Relaxed structures from a DFT study of a vacancy of O at the 180° domain wall on (100) in polar orthorhombic (Pca21) HfO2

They can include metastable forms and reference structures, such as a clean host or a free molecule. Learned potentials proposed many of the starting structures, and made any amorphous part.

The defect with the wall at one place (Hf64O127), relaxed in r2SCAN+rVV10:
191
Lattice="5.0433 5.0175 0 -5.0433 5.0175 0 0.0001 -0.3324 41.897" pbc="T T T"
O -1.275 3.88 0.12
O 3.768 3.88 0.12
O -3.837 6.072 0.492
O 1.207 6.072 0.492
Hf -0.191 2.421 1.145
Hf -0.191 7.439 1.145
Hf -2.674 4.746 1.476
Hf 2.369 4.746 1.476
O -1.018 5.841 2.099
O 4.025 5.841 2.099
O 1.087 3.399 2.497
O 1.087 8.417 2.497
O -1.437 3.421 2.733
O -1.437 8.438 2.733
O -3.461 5.786 3.2
O 1.582 5.786 3.2
Hf -0.191 4.793 3.765
Hf -0.191 9.81 3.765
Hf 2.343 2.427 4.098
Hf 2.343 7.445 4.098
O -0.898 1.452 4.661
O -0.898 6.469 4.661
O 1.087 3.811 5.134
O 1.087 8.828 5.134
O -1.439 3.817 5.339
O 3.604 3.817 5.339
O -3.41 6.478 5.851
O 1.633 6.477 5.851
Hf -0.177 2.465 6.387
Hf -0.177 7.482 6.387
Hf -2.692 4.795 6.721
Hf 2.351 4.795 6.721
O -0.876 5.788 7.254
O 4.167 5.788 7.254
O 1.091 3.44 7.771
O 1.091 8.457 7.771
O -1.428 3.437 7.955
O -1.428 8.455 7.955
O -3.387 5.795 8.479
O 1.656 5.795 8.479
Hf -0.171 4.816 9.004
Hf 4.872 4.816 9.004
Hf 2.352 2.477 9.343
Hf 2.352 7.494 9.343
O -0.86 1.502 9.868
O -0.86 6.519 9.868
O -3.946 3.855 10.393
O 1.097 3.856 10.393
O -1.427 3.856 10.57
O 3.616 3.857 10.571
O -3.384 6.526 11.101
O 1.66 6.525 11.102
Hf -0.164 2.499 11.623
Hf -0.164 7.517 11.623
Hf -2.685 4.829 11.962
Hf 2.358 4.83 11.963
O -0.86 0.802 12.485
O -0.859 5.818 12.484
O 1.097 3.471 13.014
O 1.098 8.489 13.012
O -1.421 3.472 13.193
O -1.421 8.49 13.192
O -3.378 5.828 13.716
O 1.666 5.827 13.72
Hf -0.163 4.849 14.242
Hf 4.881 4.851 14.241
Hf 2.357 2.51 14.58
Hf 2.36 7.527 14.583
O -0.856 1.531 15.111
O -0.857 6.55 15.107
O -3.937 3.889 15.623
O 1.105 3.89 15.628
O -1.416 3.887 15.815
O 3.623 3.891 15.813
O 1.659 1.54 16.333
O 1.659 6.556 16.341
Hf -0.156 2.535 16.87
Hf -0.158 7.554 16.86
Hf -2.678 4.865 17.199
Hf 2.364 4.861 17.196
O -0.877 0.854 17.749
O -0.868 5.878 17.745
O 1.107 3.515 18.239
O 1.1 8.532 18.231
O 3.63 3.517 18.447
O -1.408 3.527 18.453
O -3.402 5.865 18.926
O 1.649 5.874 18.957
Hf -0.15 4.931 19.514
Hf 4.881 4.883 19.5
Hf -2.681 2.532 19.794
Hf 2.347 2.535 19.806
O -0.962 1.521 20.392
O -0.928 6.579 20.391
O -3.95 3.812 20.84
O 1.098 3.883 20.831
O -1.414 3.938 21.082
O 3.616 3.937 21.084
O 1.468 1.449 21.438
Hf -0.149 2.569 22.11
Hf -0.14 7.56 22.124
Hf 2.269 4.976 22.339
Hf -2.718 4.902 22.408
O -1.401 1.28 23.033
O -1.371 6.27 23.067
O 1.253 3.507 23.417
O 1.26 8.5 23.442
O -1.249 3.708 23.69
O 3.813 3.695 23.703
O -3.815 5.967 24.016
O 1.223 5.985 23.963
Hf -2.371 2.278 24.697
Hf -2.367 7.304 24.69
Hf 0.13 4.618 25.016
Hf 0.125 9.618 25.024
O -1.546 5.695 25.637
O 3.49 5.688 25.625
O 1.401 3.271 26.04
O 1.404 8.28 26.051
O -1.113 3.285 26.286
O -1.118 8.302 26.304
O -4.133 5.654 26.748
O 0.917 5.665 26.725
Hf -2.356 4.659 27.314
Hf 2.686 4.659 27.316
Hf 0.157 2.296 27.645
Hf 0.156 7.315 27.651
O -1.64 6.329 28.211
O 3.401 6.333 28.203
O -3.629 3.678 28.686
O 1.414 3.677 28.68
O -1.102 3.681 28.892
O -1.103 8.698 28.898
O 0.872 1.327 29.399
O 0.877 6.338 29.393
Hf -2.36 2.329 29.936
Hf -2.361 7.345 29.938
Hf -4.885 4.661 30.271
Hf 0.157 4.659 30.271
O -1.653 5.656 30.806
O 3.39 5.657 30.805
O 1.42 3.307 31.318
O 1.42 8.322 31.319
O -1.103 3.304 31.51
O -1.104 8.323 31.511
O 0.863 0.645 32.025
O 0.862 5.663 32.024
Hf -2.357 4.683 32.556
Hf 2.686 4.684 32.555
Hf 0.165 2.341 32.893
Hf 0.165 7.359 32.893
O -1.657 6.379 33.423
O 3.386 6.379 33.423
O -3.621 3.72 33.94
O 1.422 3.72 33.939
O -1.098 3.719 34.13
O 3.946 3.719 34.13
O 0.873 1.369 34.642
O 0.874 6.386 34.642
Hf -2.356 2.364 35.178
Hf -2.356 7.381 35.178
Hf -4.873 4.694 35.511
Hf 0.171 4.694 35.511
O -1.637 5.7 36.049
O 3.406 5.7 36.049
O -3.611 3.343 36.558
O 1.433 3.343 36.558
O -1.093 3.349 36.765
O -1.093 8.366 36.765
O 0.894 0.691 37.237
O 0.894 5.708 37.237
Hf -2.348 4.732 37.801
Hf 2.695 4.732 37.801
Hf 0.185 2.366 38.133
Hf 0.185 7.384 38.133
O -1.587 1.372 38.699
O -1.587 6.39 38.699
O -3.612 3.738 39.165
O 1.431 3.738 39.165
O -1.093 3.76 39.402
O 3.95 3.76 39.402
O 1.013 1.318 39.799
O 1.013 6.335 39.799
Hf -2.375 2.413 40.423
Hf 2.669 2.413 40.423
Hf -4.858 4.738 40.754
Hf 0.185 4.738 40.754
O -1.212 1.087 41.406
O -1.212 6.104 41.406
O 1.269 3.279 41.778
O 1.269 8.297 41.778

The defect with the wall at one place (Hf64O127), relaxed in r2SCAN+rVV10:
191
Lattice="5.0433 5.0175 0 -5.0433 5.0175 0 0.0001 -0.3324 41.897" pbc="T T T"
O -1.274 3.876 0.119
O 3.769 3.876 0.119
O -3.835 6.06 0.504
O 1.208 6.061 0.504
Hf -0.209 2.392 1.142
Hf -0.209 7.409 1.142
Hf -2.689 4.707 1.48
Hf 2.355 4.707 1.48
O -1.024 5.796 2.098
O 4.02 5.796 2.098
O 1.079 3.34 2.498
O 1.079 8.357 2.498
O -1.452 3.367 2.729
O -1.452 8.384 2.729
O -3.473 5.717 3.208
O 1.57 5.717 3.208
Hf -0.198 4.717 3.765
Hf -0.198 9.735 3.765
Hf 2.335 2.354 4.098
Hf 2.335 7.372 4.098
O -0.913 1.367 4.66
O -0.913 6.384 4.66
O 1.072 3.718 5.137
O 1.072 8.735 5.137
O -1.448 3.724 5.339
O 3.595 3.724 5.339
O -3.416 6.378 5.85
O 1.627 6.378 5.85
Hf -0.191 2.351 6.388
Hf -0.191 7.369 6.388
Hf -2.708 4.687 6.721
Hf 2.336 4.686 6.721
O -0.883 5.664 7.254
O 4.161 5.664 7.254
O 1.082 3.31 7.77
O 1.082 8.328 7.77
O -1.444 3.307 7.952
O -1.444 8.325 7.952
O -3.403 5.658 8.48
O 1.64 5.657 8.48
Hf -0.181 4.665 9.003
Hf -0.181 9.683 9.003
Hf 2.342 2.333 9.343
Hf 2.342 7.35 9.342
O -0.876 1.344 9.865
O -0.876 6.362 9.864
O 1.081 3.69 10.395
O 1.081 8.708 10.394
O -1.438 3.691 10.568
O 3.606 3.691 10.569
O -3.39 6.353 11.1
O 1.653 6.353 11.1
Hf -0.18 2.312 11.621
Hf -0.18 7.329 11.621
Hf -2.7 4.648 11.96
Hf 2.343 4.649 11.961
O -0.865 5.621 12.481
O 4.177 5.623 12.482
O 1.087 3.268 13.013
O 1.088 8.286 13.011
O -1.438 3.268 13.185
O -1.437 8.285 13.184
O -3.391 5.615 13.719
O 1.653 5.614 13.721
Hf -0.174 4.624 14.239
Hf -0.173 9.643 14.238
Hf 2.347 2.295 14.579
Hf 2.351 7.312 14.58
O -0.866 1.306 15.101
O -0.868 6.324 15.097
O 1.088 3.653 15.633
O 1.089 8.669 15.627
O -1.429 3.651 15.805
O 3.611 3.655 15.804
O -3.382 6.316 16.337
O 1.661 6.314 16.341
Hf -0.172 2.273 16.861
Hf -0.173 7.291 16.853
Hf -2.689 4.611 17.197
Hf 2.351 4.608 17.195
O -0.856 5.592 17.724
O 4.176 5.587 17.725
O 1.096 3.233 18.247
O 1.094 8.249 18.235
O -1.423 3.24 18.427
O -1.43 8.246 18.42
O -3.393 5.571 18.947
O 1.657 5.578 18.975
Hf -0.162 4.607 19.495
Hf -0.164 9.586 19.476
Hf 2.339 2.259 19.806
Hf 2.367 7.261 19.803
O -0.888 1.249 20.333
O -0.896 6.288 20.345
O 1.09 3.613 20.858
O 1.085 8.548 20.85
O -1.427 3.62 21.049
O 3.61 3.617 21.047
O -3.454 6.237 21.51
Hf -0.205 2.214 22.092
Hf -0.184 7.221 22.092
Hf -2.726 4.577 22.414
Hf 2.302 4.616 22.38
O -0.972 5.574 22.978
O 4.064 5.581 22.977
O 1.075 3.233 23.432
O 1.074 8.243 23.444
O -1.443 3.197 23.691
O -1.445 8.209 23.691
O 1.463 5.683 24.001
O -3.575 5.646 24.068
Hf -0.164 4.549 24.694
Hf -0.176 9.554 24.697
Hf 2.313 2.218 25.017
Hf 2.314 7.241 25.026
O -1.34 5.863 25.674
O 3.691 5.859 25.668
O 1.24 3.683 26.04
O -3.809 3.678 26.053
O -1.262 3.407 26.293
O -1.264 8.424 26.302
O 1.283 6.225 26.642
O 1.291 1.216 26.662
Hf -2.349 4.868 27.313
Hf 2.692 4.866 27.314
Hf 0.138 2.544 27.645
Hf 0.138 7.559 27.646
O -1.52 1.447 28.261
O -1.516 6.461 28.267
O -3.622 3.885 28.667
O 1.421 3.885 28.664
O -1.098 3.865 28.907
O 3.945 3.864 28.908
O 0.928 1.498 29.369
O 0.934 6.511 29.363
Hf -2.339 2.489 29.935
Hf 2.703 2.488 29.936
Hf -4.87 4.854 30.267
Hf 0.172 4.855 30.267
O -1.625 5.834 30.832
O 3.418 5.834 30.83
O -3.612 3.471 31.302
O 1.43 3.473 31.302
O -1.086 3.467 31.513
O -1.086 8.485 31.514
O 0.892 0.805 32.016
O 0.892 5.824 32.014
Hf -2.346 4.818 32.558
Hf 2.697 4.818 32.557
Hf 0.173 2.485 32.89
Hf 0.173 7.503 32.891
O -1.634 1.486 33.429
O -1.634 6.504 33.429
O -3.61 3.838 33.936
O 1.434 3.838 33.935
O -1.091 3.838 34.134
O 3.952 3.838 34.134
O 0.884 1.479 34.638
O 0.884 6.497 34.638
Hf -2.342 2.461 35.179
Hf 2.701 2.461 35.179
Hf -4.86 4.8 35.51
Hf 0.183 4.8 35.51
O -1.63 5.792 36.053
O 3.414 5.792 36.053
O -3.604 3.429 36.556
O 1.439 3.429 36.555
O -1.08 3.433 36.765
O -1.08 8.45 36.765
O 0.909 0.768 37.236
O 0.909 5.786 37.236
Hf -2.343 4.796 37.801
Hf 2.701 4.796 37.801
Hf 0.19 2.432 38.133
Hf 0.19 7.45 38.133
O -1.576 1.432 38.693
O -1.576 6.449 38.693
O -3.599 3.782 39.168
O 1.444 3.782 39.168
O -1.087 3.81 39.402
O 3.956 3.81 39.402
O 1.016 1.353 39.8
O 1.017 6.37 39.8
Hf -2.363 2.442 40.419
Hf 2.681 2.442 40.419
Hf -4.842 4.758 40.757
Hf 0.201 4.758 40.757
O -1.216 1.089 41.395
O -1.216 6.107 41.395
O 1.266 3.274 41.78
O 1.266 8.291 41.78

The defect with the wall at one place (Hf64O127), relaxed in r2SCAN+rVV10:
191
Lattice="5.0433 5.0175 0 -5.0433 5.0175 0 0.0001 -0.3324 41.897" pbc="T T T"
O -1.277 3.882 0.122
O 3.766 3.882 0.122
O -3.838 6.076 0.492
O 1.205 6.076 0.492
Hf -0.193 2.425 1.145
Hf -0.193 7.442 1.145
Hf -2.678 4.75 1.475
Hf 2.366 4.75 1.475
O -1.022 5.845 2.098
O 4.022 5.845 2.098
O 1.084 3.404 2.497
O 1.084 8.422 2.497
O -1.441 3.425 2.733
O -1.441 8.442 2.733
O -3.466 5.791 3.2
O 1.578 5.791 3.2
Hf -0.196 4.799 3.765
Hf 4.847 4.799 3.765
Hf 2.337 2.433 4.098
Hf 2.337 7.451 4.098
O -0.904 1.458 4.66
O -0.904 6.475 4.66
O 1.08 3.817 5.134
O 1.08 8.834 5.134
O -1.446 3.823 5.338
O 3.598 3.823 5.338
O -3.417 6.484 5.85
O 1.626 6.484 5.85
Hf -0.184 2.471 6.386
Hf -0.184 7.489 6.386
Hf -2.7 4.801 6.72
Hf 2.343 4.801 6.72
O -0.884 5.794 7.252
O 4.159 5.794 7.252
O 1.082 3.446 7.77
O 1.082 8.464 7.77
O -1.438 3.444 7.952
O -1.437 8.461 7.952
O -3.396 5.802 8.478
O 1.648 5.802 8.478
Hf -0.181 4.824 9.002
Hf 4.862 4.824 9.002
Hf 2.342 2.485 9.342
Hf 2.342 7.502 9.342
O -0.869 1.511 9.865
O -0.87 6.528 9.865
O -3.958 3.864 10.392
O 1.086 3.864 10.393
O -1.439 3.865 10.566
O 3.604 3.866 10.566
O -3.393 6.535 11.101
O 1.651 6.535 11.101
Hf -0.176 2.508 11.62
Hf -0.176 7.525 11.62
Hf -2.696 4.837 11.959
Hf 2.347 4.837 11.96
O -0.869 0.808 12.479
O -0.868 5.824 12.478
O 1.084 3.479 13.014
O 1.085 8.497 13.012
O -1.434 3.478 13.184
O -1.434 8.496 13.184
O -3.384 5.834 13.717
O 1.659 5.833 13.72
Hf -0.176 4.858 14.237
Hf 4.868 4.859 14.236
Hf 2.345 2.521 14.578
Hf 2.348 7.538 14.579
O -0.859 1.548 15.099
O -0.862 6.566 15.095
O -3.952 3.901 15.626
O 1.09 3.902 15.632
O -1.433 3.901 15.799
O 3.607 3.905 15.798
O 1.659 1.557 16.339
O 1.659 6.572 16.343
Hf -0.171 2.545 16.858
Hf -0.171 7.564 16.851
Hf -2.687 4.873 17.196
Hf 2.353 4.87 17.193
O -0.867 0.844 17.716
O -0.856 5.867 17.715
O 1.089 8.536 18.238
O 1.09 3.519 18.252
O -1.424 3.524 18.421
O 3.613 3.513 18.413
O -3.379 5.863 18.951
O 1.669 5.87 18.976
Hf -0.169 4.918 19.487
Hf 4.875 4.88 19.467
Hf -2.678 2.543 19.806
Hf 2.335 2.561 19.808
O -0.862 1.581 20.317
O -0.877 6.619 20.33
O -3.953 3.863 20.852
O 1.093 3.947 20.865
O -1.431 3.956 21.026
O 3.606 3.954 21.026
O 1.61 1.568 21.537
Hf -0.207 2.579 22.083
Hf -0.188 7.591 22.082
Hf -2.718 4.902 22.41
Hf 2.314 4.939 22.385
O -0.923 0.901 22.948
O -0.919 5.914 22.942
O 1.063 3.574 23.449
O 1.06 8.585 23.458
O -1.453 3.575 23.669
O 3.581 3.583 23.666
O -3.447 5.932 24.129
O 1.579 5.969 24.07
Hf -0.198 4.96 24.69
Hf 4.84 4.954 24.694
Hf -2.734 2.596 25.026
Hf 2.309 2.591 25.017
O -0.968 1.594 25.591
O -0.961 6.617 25.588
O 1.071 3.969 26.049
O -3.975 3.965 26.059
O -1.451 3.987 26.294
O 3.593 3.983 26.299
O 1.481 1.544 26.69
O 1.48 6.551 26.674
Hf -0.169 2.642 27.312
Hf -0.169 7.656 27.313
Hf -2.729 4.967 27.644
Hf 2.318 4.964 27.643
O -1.332 1.317 28.293
O -1.331 6.332 28.296
O 1.234 3.506 28.665
O 1.235 8.522 28.666
O -1.264 3.776 28.911
O 3.779 3.775 28.912
O -3.745 5.967 29.281
O 1.298 5.969 29.276
Hf -2.347 2.316 29.933
Hf -2.347 7.333 29.934
Hf -4.904 4.639 30.264
Hf 0.139 4.641 30.262
O -1.512 5.741 30.888
O 3.53 5.74 30.886
O 1.422 3.296 31.282
O 1.422 8.313 31.283
O -1.097 3.32 31.526
O -1.097 8.337 31.527
O -4.109 5.685 31.984
O 0.935 5.686 31.982
Hf -2.34 4.692 32.555
Hf 2.703 4.693 32.555
Hf 0.173 2.323 32.885
Hf 0.173 7.341 32.885
O -1.62 6.36 33.455
O 3.423 6.36 33.454
O -3.614 3.707 33.917
O 1.429 3.707 33.917
O -1.089 3.71 34.138
O 3.954 3.71 34.138
O 0.899 1.352 34.627
O 0.9 6.369 34.626
Hf -2.348 2.363 35.181
Hf -2.348 7.38 35.181
Hf -4.869 4.694 35.507
Hf 0.174 4.694 35.507
O -1.621 5.705 36.06
O 3.422 5.705 36.06
O -3.609 3.346 36.549
O 1.434 3.347 36.549
O -1.091 3.35 36.77
O -1.091 8.368 36.77
O 0.904 0.697 37.232
O 0.904 5.714 37.232
Hf -2.345 4.734 37.803
Hf 2.698 4.734 37.803
Hf 0.186 2.365 38.132
Hf 0.186 7.382 38.132
O -1.582 1.371 38.703
O -1.582 6.389 38.703
O -3.613 3.737 39.161
O 1.431 3.737 39.161
O -1.093 3.76 39.404
O 3.95 3.761 39.404
O 1.016 1.317 39.798
O 1.016 6.334 39.798
Hf -2.375 2.415 40.424
Hf 2.668 2.415 40.424
Hf -4.86 4.741 40.753
Hf 0.183 4.74 40.753
O -1.212 1.089 41.407
O -1.212 6.107 41.407
O 1.267 3.283 41.777
O 1.267 8.3 41.777
